Relaxed structures: Pnma BaCu2Se2(001) on R-3c Al2O3(0001)

2 cells of BaCu2Se2(001) on 4 of Al2O3(0001), with [010] along [10-10]; the film is strained by −0.1% and −1.5% in the plane and +0.8% along its normal. The learned potential PET-MAD placed the film on the substrate, for up to three pairs of terminations. DFT then relaxed up to 6 Å on each side of the interface, with the rest of the substrate held and the rest of the film rigid, and the same atoms of each slab alone.

The interface (64 Al, 20 Ba, 40 Cu, 96 O and 40 Se atoms), relaxed in r2SCAN+rVV10:
260
Lattice="0 8.2256 0 -9.4981 0 0 0 0 57.6" pbc="T T F"
Al -4.748 2.742 6.833
Al 0.001 2.742 6.833
Al -7.123 6.855 6.833
Al -2.374 6.855 6.833
O -6.249 0.062 7.025
O -1.5 0.062 7.025
O -8.694 1.268 7.026
O -3.945 1.268 7.026
O -6.427 2.781 7.025
O -1.678 2.781 7.025
O -8.623 4.175 7.025
O -3.874 4.175 7.025
O -6.32 5.381 7.026
O -1.571 5.381 7.026
O -8.802 6.894 7.025
O -4.053 6.894 7.025
Al -7.123 1.37 7.908
Al -2.374 1.37 7.908
Al -4.749 5.483 7.908
Al 0 5.483 7.908
Al -4.749 0 8.171
Al 0 0 8.171
Al -7.123 4.112 8.171
Al -2.374 4.112 8.171
O -7.861 0.089 9.172
O -3.112 0.089 9.172
O -5.646 1.371 9.173
O -0.896 1.371 9.173
O -7.864 2.649 9.171
O -3.115 2.649 9.171
O -5.486 4.202 9.172
O -0.737 4.202 9.172
O -8.02 5.484 9.173
O -3.271 5.484 9.173
O -5.489 6.762 9.171
O -0.74 6.762 9.171
Al -4.749 2.741 10.047
Al 0 2.741 10.047
Al -7.123 6.854 10.047
Al -2.375 6.854 10.047
Al -7.124 1.371 10.504
Al -2.375 1.371 10.504
Al -4.749 5.484 10.504
Al 0 5.484 10.504
O -8.771 1.482 11.349
O -4.022 1.482 11.349
O -6.203 2.742 11.349
O -1.454 2.742 11.349
O -8.771 4.001 11.349
O -4.022 4.001 11.349
O -6.396 5.595 11.349
O -1.647 5.595 11.349
O -8.578 6.855 11.349
O -3.829 6.855 11.349
O -6.396 8.114 11.349
O -1.647 8.114 11.349
Al -4.749 0 12.187
Al 0 0 12.187
Al -7.124 4.113 12.187
Al -2.375 4.113 12.187
Al -4.749 2.742 12.67
Al 0 2.742 12.67
Al -7.124 6.855 12.67
Al -2.375 6.855 12.67
O -8.044 0 13.508
O -3.295 0 13.508
O -5.476 1.26 13.508
O -0.727 1.26 13.508
O -7.851 2.853 13.508
O -3.102 2.853 13.508
O -5.669 4.113 13.508
O -0.92 4.113 13.508
O -7.851 5.372 13.508
O -3.102 5.372 13.508
O -5.476 6.966 13.508
O -0.727 6.966 13.508
Al -7.124 1.371 14.346
Al -2.375 1.371 14.346
Al -4.749 5.484 14.346
Al 0 5.484 14.346
Al -4.749 0 14.829
Al 0 0 14.829
Al -7.124 4.113 14.829
Al -2.375 4.113 14.829
O -6.396 0.111 15.667
O -1.647 0.111 15.667
O -8.578 1.371 15.667
O -3.829 1.371 15.667
O -6.396 2.631 15.667
O -1.647 2.631 15.667
O -8.771 4.224 15.667
O -4.022 4.224 15.667
O -6.203 5.484 15.667
O -1.454 5.484 15.667
O -8.771 6.743 15.667
O -4.022 6.743 15.667
Al -4.749 2.742 16.505
Al 0 2.742 16.505
Al -7.124 6.855 16.505
Al -2.375 6.855 16.505
Al -7.124 1.371 16.987
Al -2.375 1.371 16.987
Al -4.749 5.484 16.987
Al 0 5.484 16.987
O -5.476 1.482 17.825
O -0.727 1.482 17.825
O -8.044 2.742 17.825
O -3.295 2.742 17.825
O -5.476 4.001 17.825
O -0.727 4.001 17.825
O -7.851 5.595 17.825
O -3.102 5.595 17.825
O -5.669 6.855 17.825
O -0.92 6.855 17.825
O -7.851 8.114 17.825
O -3.102 8.114 17.825
Al -4.707 0.003 18.672
Al -0.026 0.039 18.696
Al -7.14 4.083 18.673
Al -2.372 4.109 18.675
Al -7.126 6.853 19.007
Al -4.736 2.745 19.157
Al -0.007 2.75 19.174
Al -2.366 6.837 19.176
O -4.045 1.245 19.974
O -8.757 1.258 20
O -6.403 2.849 19.993
O -1.647 2.829 19.968
O -8.58 4.119 20.006
O -3.855 4.137 19.971
O -1.603 5.375 20.002
O -4.039 6.95 19.977
O -1.425 8.214 20.002
O -6.412 5.48 20.074
O -8.644 6.904 20.142
O -6.316 8.157 20.087
Al -7.165 1.408 21.019
Al -2.344 1.377 21.014
Al -4.698 5.476 21.025
Al -0.044 5.446 21.124
Al -4.711 0.002 21.289
Al -7.154 4.065 21.274
Al -2.345 4.105 21.262
Al -0.05 0.019 21.38
Al -7.152 6.85 21.492
O -3.066 2.692 22.042
O -3.138 0.088 22.088
O -5.602 1.346 22.15
O -5.555 4.17 22.146
O -3.229 5.42 22.11
O -5.517 6.817 22.145
O -7.903 0.07 22.178
O -0.85 1.363 22.2
O -7.841 2.688 22.201
O -0.794 4.166 22.183
O -7.948 5.432 22.184
O -0.777 6.814 22.218
Al -4.655 2.747 22.61
Al -2.461 6.851 22.697
Al -0.002 2.755 22.81
Ba -6.694 0.678 24.471
Ba -6.5 5.099 24.464
Se -4.214 2.817 24.948
Se -3.742 6.964 24.872
Se -9.048 2.851 25.219
Ba -1.898 0.836 26.226
Ba -1.912 4.831 26.241
Se -8.863 6.937 26.265
Cu -5.304 2.822 27.007
Cu -4.559 6.937 27.13
Cu -8.069 0.248 27.912
Se -5.739 0.702 27.855
Se -5.732 4.944 27.857
Cu -8.062 5.397 27.904
Se -2.612 2.827 28.682
Se -2.65 6.942 28.751
Cu -0.258 6.933 28.772
Cu -0.239 2.822 29.052
Cu -3.657 0.799 29.447
Cu -3.651 4.858 29.453
Se -9.062 0.763 30.106
Se -9.059 4.881 30.101
Ba -6.437 2.823 30.203
Ba -6.361 6.937 30.306
Ba -1.695 2.83 31.779
Ba -1.695 6.943 31.779
Se -4.348 0.772 31.879
Se -4.348 4.885 31.879
Cu -8.393 0.755 32.498
Cu -8.393 4.868 32.498
Cu -4.918 2.812 33.245
Cu -4.918 6.925 33.245
Se -7.403 2.807 33.296
Se -7.403 6.92 33.296
Se -0.93 0.77 34.131
Se -0.93 4.883 34.131
Cu -3.418 0.767 34.183
Cu -3.418 4.88 34.183
Cu -9.441 2.823 34.931
Cu -9.441 6.935 34.931
Se -3.987 2.808 35.547
Se -3.987 6.921 35.547
Ba -6.643 0.748 35.651
Ba -6.643 4.861 35.651
Ba -1.894 0.751 37.196
Ba -1.894 4.864 37.196
Se -8.739 2.81 37.299
Se -8.739 6.923 37.299
Cu -4.69 2.822 37.916
Cu -4.69 6.935 37.916
Cu -8.166 0.771 38.663
Se -5.679 0.769 38.713
Cu -8.166 4.884 38.663
Se -5.679 4.882 38.713
Se -2.656 2.809 39.55
Cu -0.17 2.81 39.602
Se -2.656 6.922 39.55
Cu -0.17 6.922 39.602
Cu -3.645 0.759 40.35
Cu -3.645 4.872 40.35
Se -9.095 0.769 40.966
Se -9.095 4.882 40.966
Ba -6.443 2.832 41.067
Ba -6.443 6.945 41.067
Ba -1.695 2.83 42.614
Ba -1.695 6.943 42.614
Se -4.348 0.772 42.715
Se -4.348 4.885 42.715
Cu -8.393 0.755 43.334
Cu -8.393 4.868 43.334
Se -7.403 2.807 44.132
Cu -4.918 2.812 44.081
Se -7.403 6.92 44.132
Cu -4.918 6.925 44.081
Cu -3.418 0.767 45.019
Se -0.93 0.77 44.967
Cu -3.418 4.88 45.019
Se -0.93 4.883 44.967
Cu -9.441 2.823 45.767
Cu -9.441 6.935 45.767
Ba -6.543 0.762 46.44
Se -3.999 2.824 46.417
Ba -6.543 4.875 46.44
Se -3.999 6.936 46.417
Ba -1.981 0.766 47.977
Ba -1.981 4.879 47.977
Se -8.677 2.826 48.075
Se -8.677 6.939 48.075
Cu -4.83 2.817 48.927
Cu -4.83 6.93 48.927
Cu -8.175 0.772 49.208
Cu -8.175 4.885 49.208
Se -5.811 0.761 49.63
Se -5.811 4.874 49.63
Cu -0.406 2.817 49.988
Cu -0.406 6.93 49.988
Cu -3.669 0.764 50.587
Cu -3.669 4.877 50.587
Se -2.508 2.819 50.798
Se -2.508 6.932 50.798

The strained slab of Pnma BaCu2Se2(001) alone (20 Ba, 40 Cu and 40 Se atoms), relaxed in r2SCAN+rVV10:
100
Lattice="0 8.2256 0 -9.4981 0 0 0 0 40.32" pbc="T T F"
Se -4.046 2.822 7.172
Se -4.046 6.934 7.172
Ba -6.409 0.765 7.388
Ba -6.409 4.878 7.388
Ba -1.984 0.766 8.648
Ba -1.984 4.879 8.647
Se -8.77 2.822 8.72
Se -8.77 6.935 8.72
Cu -4.637 2.822 9.512
Cu -4.638 6.935 9.512
Cu -8.238 0.765 10.16
Cu -8.238 4.88 10.16
Se -5.716 0.766 10.337
Se -5.717 4.879 10.337
Se -2.608 2.823 11.071
Cu -0.101 2.823 11.059
Se -2.608 6.936 11.071
Cu -0.101 6.936 11.061
Cu -3.601 0.767 11.877
Cu -3.602 4.88 11.877
Se -9.124 0.765 12.485
Se -9.124 4.878 12.485
Ba -6.478 2.822 12.619
Ba -6.478 6.935 12.619
Ba -1.69 2.829 14.131
Ba -1.69 6.942 14.131
Se -4.344 0.771 14.231
Se -4.344 4.884 14.231
Cu -8.389 0.754 14.851
Cu -8.389 4.867 14.851
Se -7.399 2.806 15.648
Cu -4.913 2.811 15.597
Se -7.399 6.919 15.648
Cu -4.913 6.924 15.597
Cu -3.413 0.766 16.535
Se -0.926 0.769 16.483
Cu -3.413 4.879 16.535
Se -0.926 4.882 16.483
Cu -9.437 2.822 17.283
Cu -9.437 6.934 17.283
Se -3.983 2.808 17.899
Se -3.983 6.92 17.899
Ba -6.639 0.747 18.003
Ba -6.639 4.86 18.003
Ba -1.89 0.75 19.548
Ba -1.89 4.863 19.548
Se -8.735 2.809 19.652
Se -8.735 6.922 19.652
Cu -4.686 2.821 20.268
Cu -4.686 6.934 20.268
Cu -8.161 0.77 21.015
Cu -8.161 4.883 21.015
Se -5.675 0.768 21.065
Se -5.675 4.881 21.065
Se -2.651 2.808 21.902
Se -2.651 6.921 21.902
Cu -0.166 2.809 21.954
Cu -0.166 6.921 21.954
Cu -3.641 0.758 22.702
Cu -3.641 4.871 22.702
Se -9.091 0.768 23.319
Se -9.091 4.881 23.319
Ba -6.439 2.831 23.42
Ba -6.439 6.944 23.42
Ba -1.69 2.829 24.967
Ba -1.69 6.942 24.967
Se -4.344 0.771 25.067
Se -4.344 4.884 25.067
Cu -8.389 0.754 25.686
Cu -8.389 4.867 25.686
Cu -4.913 2.811 26.433
Cu -4.913 6.924 26.433
Se -7.399 2.806 26.484
Se -7.399 6.919 26.484
Se -0.926 0.769 27.319
Se -0.926 4.882 27.319
Cu -3.413 0.766 27.371
Cu -3.413 4.879 27.371
Cu -9.437 2.822 28.119
Cu -9.437 6.934 28.119
Ba -6.539 0.761 28.793
Se -3.995 2.823 28.77
Ba -6.539 4.874 28.793
Se -3.995 6.936 28.77
Ba -1.977 0.765 30.33
Ba -1.977 4.878 30.33
Se -8.673 2.825 30.427
Se -8.673 6.938 30.427
Cu -4.826 2.816 31.28
Cu -4.826 6.929 31.28
Cu -8.171 0.771 31.561
Cu -8.171 4.884 31.561
Se -5.806 0.76 31.982
Se -5.806 4.873 31.982
Cu -0.402 2.816 32.34
Cu -0.402 6.929 32.34
Cu -3.665 0.763 32.939
Cu -3.665 4.876 32.939
Se -2.504 2.818 33.151
Se -2.504 6.931 33.151

The interface (64 Al, 20 Ba, 40 Cu, 96 O and 40 Se atoms), relaxed in r2SCAN+rVV10:
260
Lattice="0 8.2256 0 -9.4981 0 0 0 0 57.6" pbc="T T F"
Al -4.748 2.742 6.868
Al 0.001 2.742 6.868
Al -7.123 6.855 6.868
Al -2.374 6.855 6.868
O -6.249 0.062 7.061
O -1.5 0.062 7.061
O -8.694 1.268 7.061
O -3.945 1.268 7.061
O -6.427 2.781 7.06
O -1.678 2.781 7.06
O -8.623 4.175 7.061
O -3.874 4.175 7.061
O -6.32 5.381 7.061
O -1.571 5.381 7.061
O -8.802 6.894 7.06
O -4.053 6.894 7.06
Al -7.123 1.37 7.944
Al -2.374 1.37 7.944
Al -4.749 5.483 7.944
Al 0 5.483 7.944
Al -4.749 0 8.207
Al 0 0 8.207
Al -7.123 4.112 8.207
Al -2.374 4.112 8.207
O -7.861 0.089 9.208
O -3.112 0.089 9.208
O -5.646 1.371 9.209
O -0.896 1.371 9.209
O -7.864 2.649 9.207
O -3.115 2.649 9.207
O -5.486 4.202 9.208
O -0.737 4.202 9.208
O -8.02 5.484 9.209
O -3.271 5.484 9.209
O -5.489 6.762 9.207
O -0.74 6.762 9.207
Al -4.749 2.741 10.082
Al 0 2.741 10.082
Al -7.123 6.854 10.082
Al -2.375 6.854 10.082
Al -7.124 1.371 10.539
Al -2.375 1.371 10.539
Al -4.749 5.484 10.539
Al 0 5.484 10.539
O -8.771 1.482 11.385
O -4.022 1.482 11.385
O -6.203 2.742 11.385
O -1.454 2.742 11.385
O -8.771 4.001 11.385
O -4.022 4.001 11.385
O -6.396 5.595 11.385
O -1.647 5.595 11.385
O -8.578 6.855 11.385
O -3.829 6.855 11.385
O -6.396 8.114 11.385
O -1.647 8.114 11.385
Al -4.749 0 12.223
Al 0 0 12.223
Al -7.124 4.113 12.223
Al -2.375 4.113 12.223
Al -4.749 2.742 12.705
Al 0 2.742 12.705
Al -7.124 6.855 12.705
Al -2.375 6.855 12.705
O -8.044 0 13.543
O -3.295 0 13.543
O -5.476 1.26 13.543
O -0.727 1.26 13.543
O -7.851 2.853 13.543
O -3.102 2.853 13.543
O -5.669 4.113 13.543
O -0.92 4.113 13.543
O -7.851 5.372 13.543
O -3.102 5.372 13.543
O -5.476 6.966 13.543
O -0.727 6.966 13.543
Al -7.124 1.371 14.382
Al -2.375 1.371 14.382
Al -4.749 5.484 14.382
Al 0 5.484 14.382
Al -4.749 0 14.864
Al 0 0 14.864
Al -7.124 4.113 14.864
Al -2.375 4.113 14.864
O -6.396 0.111 15.702
O -1.647 0.111 15.702
O -8.578 1.371 15.702
O -3.829 1.371 15.702
O -6.396 2.631 15.702
O -1.647 2.631 15.702
O -8.771 4.224 15.702
O -4.022 4.224 15.702
O -6.203 5.484 15.702
O -1.454 5.484 15.702
O -8.771 6.743 15.702
O -4.022 6.743 15.702
Al -4.749 2.742 16.54
Al 0 2.742 16.54
Al -7.124 6.855 16.54
Al -2.375 6.855 16.54
Al -7.124 1.371 17.023
Al -2.375 1.371 17.023
Al -4.749 5.484 17.023
Al 0 5.484 17.023
O -5.476 1.482 17.861
O -0.727 1.482 17.861
O -8.044 2.742 17.861
O -3.295 2.742 17.861
O -5.476 4.001 17.861
O -0.727 4.001 17.861
O -7.851 5.595 17.861
O -3.102 5.595 17.861
O -5.669 6.855 17.861
O -0.92 6.855 17.861
O -7.851 8.114 17.861
O -3.102 8.114 17.861
Al -9.456 0 18.717
Al -4.774 0.036 18.728
Al -7.125 4.112 18.684
Al -2.39 4.082 18.727
Al -2.37 6.851 19.049
Al -9.493 2.742 19.194
Al -4.755 2.753 19.204
Al -7.126 6.841 19.205
O -6.179 0.001 20.039
O -8.803 1.242 20.023
O -6.397 2.817 19.989
O -8.62 4.133 19.984
O -3.82 4.117 20.048
O -6.347 5.374 19.979
O -8.8 6.961 20.005
O -4.017 1.27 20.062
O -1.652 2.853 20.065
O -1.656 5.468 20.132
O -1.574 8.152 20.146
O -3.888 6.915 20.159
Al -7.125 1.367 21.021
Al -2.411 1.412 21.087
Al -9.462 5.472 21.059
Al -4.784 5.463 21.084
Al -7.113 4.112 21.229
Al -4.788 0.035 21.411
Al -2.382 4.071 21.373
Al -9.47 8.221 21.364
Al -2.397 6.876 21.559
O -7.816 2.708 22.033
O -7.973 5.431 22.033
O -7.877 0.058 22.14
O -5.569 4.218 22.136
O -3.162 0.089 22.236
O -0.874 1.35 22.215
O -3.208 5.449 22.223
O -5.507 6.81 22.189
O -0.76 6.803 22.203
O -5.614 1.372 22.283
O -3.127 2.697 22.287
O -0.802 4.144 22.302
Al -9.368 2.705 22.703
Al -7.177 6.798 22.705
Al -4.806 2.849 22.806
Cu -6.067 1.049 24.392
Ba -2.293 1.244 24.67
Cu -5.516 5.529 24.737
Ba -1.998 5.53 24.668
Se -8.393 1.727 24.806
Se -8.048 6.072 24.877
Se -4.714 3.345 25.203
Cu -8.752 3.914 25.506
Se -4.741 7.624 25.542
Cu -9.031 7.932 25.89
Se -0.584 3.748 27.498
Ba -6.727 1.645 27.557
Ba -6.763 5.759 27.675
Cu -3.597 7.786 27.71
Se -0.987 7.816 27.652
Cu -2.91 3.668 28.196
Cu -1.258 1.726 28.884
Cu -1.255 5.682 28.899
Se -3.849 1.618 28.989
Se -3.844 5.726 28.99
Se -6.927 3.696 29.919
Se -6.927 7.809 29.919
Cu -9.413 3.696 29.971
Cu -9.413 7.809 29.971
Cu -5.938 1.634 30.719
Cu -5.938 5.747 30.719
Se -0.488 1.624 31.335
Se -0.488 5.737 31.335
Ba -3.14 3.674 31.436
Ba -3.14 7.786 31.436
Ba -7.889 3.675 32.983
Ba -7.889 7.788 32.983
Se -5.235 1.621 33.084
Se -5.235 5.734 33.084
Cu -1.19 1.638 33.703
Cu -1.19 5.751 33.703
Cu -4.665 3.694 34.449
Cu -4.665 7.807 34.449
Se -2.18 3.699 34.501
Se -2.18 7.812 34.501
Se -8.653 1.623 35.336
Se -8.653 5.735 35.336
Cu -6.165 1.626 35.388
Cu -6.165 5.739 35.388
Cu -0.142 3.683 36.136
Cu -0.142 7.796 36.136
Se -5.596 3.697 36.751
Se -5.596 7.81 36.751
Ba -2.94 1.645 36.855
Ba -2.94 5.758 36.855
Ba -7.689 1.642 38.401
Ba -7.689 5.755 38.401
Se -0.844 3.696 38.504
Se -0.844 7.808 38.504
Cu -4.893 3.683 39.12
Cu -4.893 7.796 39.12
Se -3.904 1.624 39.917
Cu -1.417 1.622 39.868
Se -3.904 5.737 39.917
Cu -1.417 5.735 39.868
Cu -9.413 3.696 40.806
Se -6.927 3.696 40.755
Cu -9.413 7.809 40.806
Se -6.927 7.809 40.755
Cu -5.938 1.634 41.555
Cu -5.938 5.747 41.555
Se -0.488 1.624 42.171
Se -0.488 5.737 42.171
Ba -3.14 3.674 42.272
Ba -3.14 7.786 42.272
Ba -7.889 3.675 43.819
Ba -7.889 7.788 43.819
Se -5.235 1.621 43.919
Se -5.235 5.734 43.919
Cu -1.19 1.638 44.539
Cu -1.19 5.751 44.539
Cu -4.665 3.694 45.285
Se -2.18 3.699 45.336
Cu -4.665 7.807 45.285
Se -2.18 7.812 45.336
Se -8.684 1.629 46.205
Cu -6.202 1.635 46.204
Se -8.684 5.741 46.205
Cu -6.202 5.748 46.204
Cu -0.156 3.686 47.106
Cu -0.156 7.798 47.106
Se -5.629 3.688 47.543
Se -5.629 7.8 47.543
Ba -2.986 1.638 47.578
Ba -2.986 5.75 47.578
Ba -7.588 1.627 49.24
Ba -7.588 5.74 49.24
Se -0.678 3.684 49.496
Se -0.678 7.797 49.496
Cu -4.588 3.697 49.77
Cu -4.588 7.81 49.77
Cu -1.775 1.627 50.272
Cu -1.775 5.739 50.272
Se -4.138 1.64 50.775
Se -4.138 5.753 50.775

The strained slab of Pnma BaCu2Se2(001) alone (20 Ba, 40 Cu and 40 Se atoms), relaxed in r2SCAN+rVV10:
100
Lattice="0 8.2256 0 -9.4981 0 0 0 0 40.32" pbc="T T F"
Se -8.926 1.623 7.017
Se -8.929 5.735 7.017
Cu -6.557 1.619 7.512
Cu -6.561 5.731 7.511
Cu -9.393 3.679 7.98
Cu -9.393 7.793 7.98
Se -5.468 3.676 8.271
Se -5.468 7.788 8.271
Ba -2.863 1.62 8.521
Ba -2.861 5.733 8.521
Ba -7.78 1.628 10.188
Ba -7.78 5.741 10.188
Se -0.924 3.678 10.251
Se -0.924 7.792 10.251
Cu -4.907 3.675 10.643
Cu -4.907 7.787 10.643
Se -3.977 1.617 11.559
Cu -1.49 1.624 11.586
Se -3.976 5.73 11.559
Cu -1.489 5.737 11.586
Cu -9.454 3.688 12.502
Se -6.968 3.689 12.451
Cu -9.454 7.801 12.502
Se -6.968 7.801 12.451
Cu -5.979 1.626 13.25
Cu -5.979 5.739 13.25
Se -0.529 1.616 13.867
Se -0.529 5.729 13.867
Ba -3.181 3.666 13.968
Ba -3.181 7.779 13.968
Ba -7.929 3.667 15.515
Ba -7.929 7.78 15.515
Se -5.276 1.613 15.615
Se -5.276 5.726 15.615
Cu -1.231 1.63 16.235
Cu -1.231 5.743 16.235
Cu -4.706 3.686 16.981
Se -2.221 3.691 17.032
Cu -4.706 7.799 16.981
Se -2.221 7.804 17.032
Se -8.694 1.615 17.867
Cu -6.206 1.618 17.919
Se -8.694 5.728 17.867
Cu -6.206 5.731 17.919
Cu -0.183 3.675 18.667
Cu -0.183 7.788 18.667
Se -5.637 3.689 19.283
Se -5.637 7.802 19.283
Ba -2.981 1.637 19.387
Ba -2.981 5.75 19.387
Ba -7.73 1.634 20.932
Ba -7.73 5.747 20.932
Se -0.885 3.688 21.036
Se -0.885 7.801 21.036
Cu -4.934 3.676 21.652
Cu -4.934 7.788 21.652
Se -3.945 1.616 22.449
Cu -1.458 1.614 22.399
Se -3.945 5.729 22.449
Cu -1.458 5.727 22.399
Cu -9.454 3.688 23.338
Se -6.968 3.689 23.286
Cu -9.454 7.801 23.338
Se -6.968 7.801 23.286
Cu -5.979 1.626 24.086
Cu -5.979 5.739 24.086
Se -0.529 1.616 24.703
Se -0.529 5.729 24.703
Ba -3.181 3.666 24.804
Ba -3.181 7.779 24.804
Ba -7.929 3.667 26.351
Ba -7.929 7.78 26.351
Se -5.276 1.613 26.451
Se -5.276 5.726 26.451
Cu -1.231 1.63 27.07
Cu -1.231 5.743 27.07
Cu -4.706 3.686 27.817
Cu -4.706 7.799 27.817
Se -2.221 3.691 27.868
Se -2.221 7.804 27.868
Se -8.725 1.621 28.737
Cu -6.243 1.627 28.736
Se -8.725 5.734 28.737
Cu -6.243 5.74 28.736
Cu -0.197 3.678 29.637
Cu -0.197 7.791 29.637
Ba -3.026 1.63 30.11
Se -5.67 3.68 30.074
Ba -3.026 5.743 30.11
Se -5.67 7.793 30.074
Ba -7.629 1.62 31.772
Ba -7.629 5.732 31.772
Se -0.719 3.677 32.028
Se -0.719 7.79 32.028
Cu -4.629 3.69 32.301
Cu -4.629 7.802 32.301
Cu -1.816 1.619 32.804
Cu -1.816 5.732 32.804
Se -4.178 1.632 33.306
Se -4.178 5.745 33.306
